Relaxed structures: P63/mmc Ru(10-11) on I41/amd HfSiO4(110)

6 cells of Ru(10-11) on 3 of HfSiO4(110), with [1-210] along [1-1-1]; the film is strained by +3.1% and +2.1% in the plane and −1.7% along its normal. The learned potential PET-MAD placed the film on the substrate, for up to three pairs of terminations. DFT then relaxed up to 6 Å on each side of the interface, with the rest of the substrate held and the rest of the film rigid, and the same atoms of each slab alone.

The interface (Hf24O96Ru72Si24), relaxed in r2SCAN+rVV10:
216
Lattice="5.5123 0 0 -1.3502 15.0457 0 0 0 43.2" pbc="T T F"
O 4.168 1.078 6.615
O 4.587 3.926 6.599
O 1.88 6.093 6.615
O 2.3 8.941 6.599
O -0.407 11.109 6.615
O 0.012 13.956 6.599
Si 4.37 2.507 7.396
Si 2.082 7.522 7.396
Si -0.205 12.537 7.396
Hf 0.467 5.013 7.657
Hf 3.692 10.029 7.657
Hf 1.404 15.044 7.657
O 3.02 2.213 8.348
O 0.732 7.228 8.348
O 3.957 12.243 8.348
O 0.192 2.815 8.366
O 3.417 7.83 8.366
O 1.129 12.845 8.366
O 1.317 0.427 9.042
O 4.542 5.442 9.042
O 2.255 10.457 9.042
O 1.898 4.593 9.053
O -0.39 9.609 9.053
O 2.835 14.624 9.053
Si 5.511 0.001 9.897
Hf 1.612 2.509 9.864
Si 3.224 5.016 9.897
Hf -0.676 7.524 9.864
Si 0.936 10.031 9.897
Hf 2.549 12.539 9.864
O 3.36 3.653 10.749
O 1.073 8.668 10.749
O -1.215 13.683 10.749
O 5.381 1.361 10.754
O 3.093 6.377 10.754
O 0.806 11.392 10.754
O 2.62 1.363 11.342
O 0.606 3.651 11.345
O 0.333 6.379 11.342
O 3.83 8.666 11.345
O 3.558 11.394 11.342
O 1.543 13.681 11.345
Si 2.756 0 12.207
Hf 4.368 2.508 12.207
Si 0.469 5.015 12.207
Hf 2.081 7.523 12.207
Si 3.693 10.03 12.207
Hf -0.207 12.538 12.207
O 4.06 0.442 13.065
O 4.677 4.574 13.065
O 1.773 5.457 13.065
O 2.389 9.589 13.065
O -0.515 10.472 13.065
O 0.102 14.604 13.065
O 0.308 2.066 13.667
O 2.916 2.949 13.667
O 3.533 7.081 13.667
O 0.629 7.965 13.667
O 1.246 12.096 13.667
O 3.854 12.98 13.667
Hf 0 0 14.525
Si 1.612 2.508 14.525
Hf 3.225 5.015 14.525
Si -0.675 7.523 14.525
Hf 0.937 10.03 14.525
Si 2.55 12.538 14.525
O 1.752 1.138 15.383
O 1.473 3.877 15.383
O -0.536 6.153 15.383
O 4.698 8.893 15.383
O 2.689 11.168 15.383
O 2.41 13.908 15.383
O 4.508 1.138 15.985
O 4.229 3.877 15.985
O 2.22 6.153 15.985
O 1.942 8.893 15.985
O -0.067 11.168 15.985
O -0.346 13.908 15.985
Hf 2.756 0 16.843
Si 4.368 2.508 16.843
Hf 0.469 5.015 16.843
Si 2.081 7.523 16.843
Hf 3.693 10.03 16.843
Si -0.207 12.538 16.843
O 3.064 2.066 17.701
O 0.16 2.949 17.701
O 0.777 7.081 17.701
O 3.385 7.965 17.701
O 4.002 12.096 17.701
O 1.097 12.98 17.701
O 1.304 0.442 18.303
O 1.921 4.574 18.303
O 4.529 5.457 18.303
O -0.367 9.589 18.303
O 2.241 10.472 18.303
O 2.858 14.604 18.303
Si 0 0 19.162
Hf 1.612 2.508 19.162
Si 3.225 5.015 19.162
Hf -0.675 7.523 19.162
Si 0.937 10.03 19.162
Hf 2.55 12.538 19.162
O 5.375 1.369 20.015
O 3.372 3.649 20.015
O 3.081 6.381 20.027
O 1.079 8.66 20.018
O 0.797 11.392 20.025
O -1.204 13.67 20.003
O 2.611 1.361 20.622
O 0.623 3.658 20.643
O 0.319 6.389 20.641
O 3.846 8.659 20.642
O 3.551 11.388 20.64
O 1.571 13.673 20.635
Hf 4.372 2.504 21.478
Si 0.462 5.024 21.502
Hf 2.073 7.529 21.493
Si 3.694 10.025 21.503
Hf -0.21 12.545 21.479
Si 1.408 15.043 21.491
O 4.057 0.461 22.346
O 2.371 9.563 22.331
O 0.084 14.58 22.305
O 4.686 4.581 22.372
O 1.754 5.497 22.37
O -0.537 10.468 22.394
O 2.918 2.971 22.895
O 3.861 12.992 22.926
O 0.261 2.093 22.969
O 3.509 7.119 22.99
O 0.63 7.966 23.008
O 1.204 12.098 22.963
Si 1.627 2.483 23.767
Hf 3.192 4.997 23.781
Hf 0.958 10.042 23.8
Si 2.549 12.543 23.78
Hf 4.16 15.039 23.798
Si 4.816 7.55 23.862
O 1.845 1.011 24.403
O 2.771 11.079 24.471
O 1.534 3.881 24.604
O 2.412 13.939 24.582
O 4.901 6.141 24.695
O -0.758 8.911 24.764
Ru 3.402 6.088 26.349
Ru 2.025 1.103 26.445
Ru 4.798 1.116 26.441
Ru 0.7 6.083 26.399
Ru 2.027 11.132 26.414
Ru -0.706 11.184 26.407
Ru 0.679 8.843 26.616
Ru 2.028 3.809 26.664
Ru 4.776 3.766 26.705
Ru 3.453 8.834 26.655
Ru -0.715 13.859 26.71
Ru 2.091 13.862 26.664
Ru 2.057 7.29 28.241
Ru 0.671 2.207 28.307
Ru 3.372 2.276 28.305
Ru 4.837 7.234 28.3
Ru 0.684 12.257 28.27
Ru 3.406 12.29 28.305
Ru 0.666 4.927 28.648
Ru 3.426 4.926 28.63
Ru -0.702 9.947 28.636
Ru 2.047 9.905 28.611
Ru 0.688 14.94 28.652
Ru 3.443 14.941 28.666
Ru 2.04 3.441 30.331
Ru 4.794 3.426 30.347
Ru 0.665 8.434 30.318
Ru 3.451 8.442 30.324
Ru -0.713 13.445 30.341
Ru 2.069 13.452 30.343
Ru 0.662 1.13 30.69
Ru 3.413 1.126 30.681
Ru 2.048 6.147 30.665
Ru 4.808 6.135 30.68
Ru 3.44 11.144 30.677
Ru 0.677 11.158 30.667
Ru 0.667 4.597 32.322
Ru 3.423 4.597 32.322
Ru -0.702 9.612 32.322
Ru 2.054 9.612 32.322
Ru 0.685 14.627 32.322
Ru 3.441 14.627 32.322
Ru 2.039 2.294 32.668
Ru 4.795 2.294 32.668
Ru 0.67 7.309 32.668
Ru 3.426 7.309 32.668
Ru -0.698 12.324 32.668
Ru 2.058 12.324 32.668
Ru 0.659 0.772 34.372
Ru 3.415 0.772 34.372
Ru 2.046 5.787 34.372
Ru 4.802 5.787 34.372
Ru 0.677 10.802 34.372
Ru 3.434 10.802 34.372
Ru 0.662 3.474 34.707
Ru 3.418 3.474 34.707
Ru -0.707 8.489 34.707
Ru 2.049 8.489 34.707
Ru 0.68 13.504 34.707
Ru 3.436 13.504 34.707
Ru 2.038 1.85 36.307
Ru 4.794 1.85 36.307
Ru 0.669 6.865 36.307
Ru 3.425 6.865 36.307
Ru -0.7 11.88 36.307
Ru 2.056 11.88 36.307
Ru 2.042 4.628 36.605
Ru 4.798 4.628 36.605
Ru 0.673 9.644 36.605
Ru 3.43 9.644 36.605
Ru -0.695 14.659 36.605
Ru 2.061 14.659 36.605

The strained slab of P63/mmc Ru(10-11) alone (Ru72), relaxed in r2SCAN+rVV10:
72
Lattice="5.5123 0 0 -1.3502 15.0457 0 0 0 24" pbc="T T F"
Ru 2.047 1.062 6.911
Ru 4.804 1.062 6.911
Ru 0.679 6.077 6.911
Ru 3.435 6.077 6.911
Ru -0.69 11.093 6.911
Ru 2.066 11.093 6.911
Ru 2.054 3.846 7.203
Ru 4.81 3.845 7.203
Ru 0.685 8.861 7.203
Ru 3.442 8.861 7.203
Ru -0.683 13.876 7.203
Ru 2.073 13.877 7.203
Ru 0.671 2.228 8.779
Ru 3.427 2.228 8.779
Ru 2.059 7.243 8.778
Ru 4.814 7.243 8.778
Ru 0.69 12.259 8.779
Ru 3.445 12.259 8.779
Ru 0.676 4.94 9.129
Ru 3.432 4.941 9.129
Ru -0.693 9.956 9.129
Ru 2.063 9.956 9.129
Ru 0.694 14.971 9.129
Ru 3.451 14.971 9.129
Ru 2.053 3.422 10.828
Ru 4.809 3.421 10.828
Ru 0.684 8.437 10.828
Ru 3.44 8.437 10.828
Ru -0.684 13.452 10.828
Ru 2.072 13.452 10.828
Ru 0.67 1.123 11.178
Ru 3.427 1.123 11.178
Ru 2.058 6.138 11.178
Ru 4.814 6.138 11.178
Ru 0.689 11.154 11.178
Ru 3.445 11.153 11.179
Ru 0.677 4.594 12.819
Ru 3.433 4.594 12.819
Ru -0.692 9.61 12.819
Ru 2.064 9.61 12.819
Ru 0.696 14.625 12.819
Ru 3.452 14.625 12.819
Ru 2.05 2.291 13.165
Ru 4.806 2.291 13.165
Ru 0.681 7.306 13.165
Ru 3.437 7.306 13.165
Ru -0.688 12.322 13.165
Ru 2.068 12.322 13.165
Ru 0.669 0.769 14.869
Ru 3.425 0.769 14.869
Ru 2.057 5.785 14.869
Ru 4.813 5.785 14.869
Ru 0.688 10.8 14.869
Ru 3.444 10.8 14.869
Ru 0.672 3.471 15.203
Ru 3.428 3.471 15.203
Ru -0.697 8.486 15.203
Ru 2.059 8.486 15.203
Ru 0.69 13.502 15.203
Ru 3.447 13.502 15.203
Ru 2.048 1.847 16.804
Ru 4.804 1.847 16.804
Ru 0.679 6.862 16.804
Ru 3.435 6.862 16.804
Ru -0.69 11.877 16.804
Ru 2.067 11.877 16.804
Ru 2.053 4.626 17.101
Ru 4.809 4.626 17.101
Ru 0.684 9.641 17.101
Ru 3.44 9.641 17.101
Ru -0.685 14.656 17.101
Ru 2.071 14.656 17.101
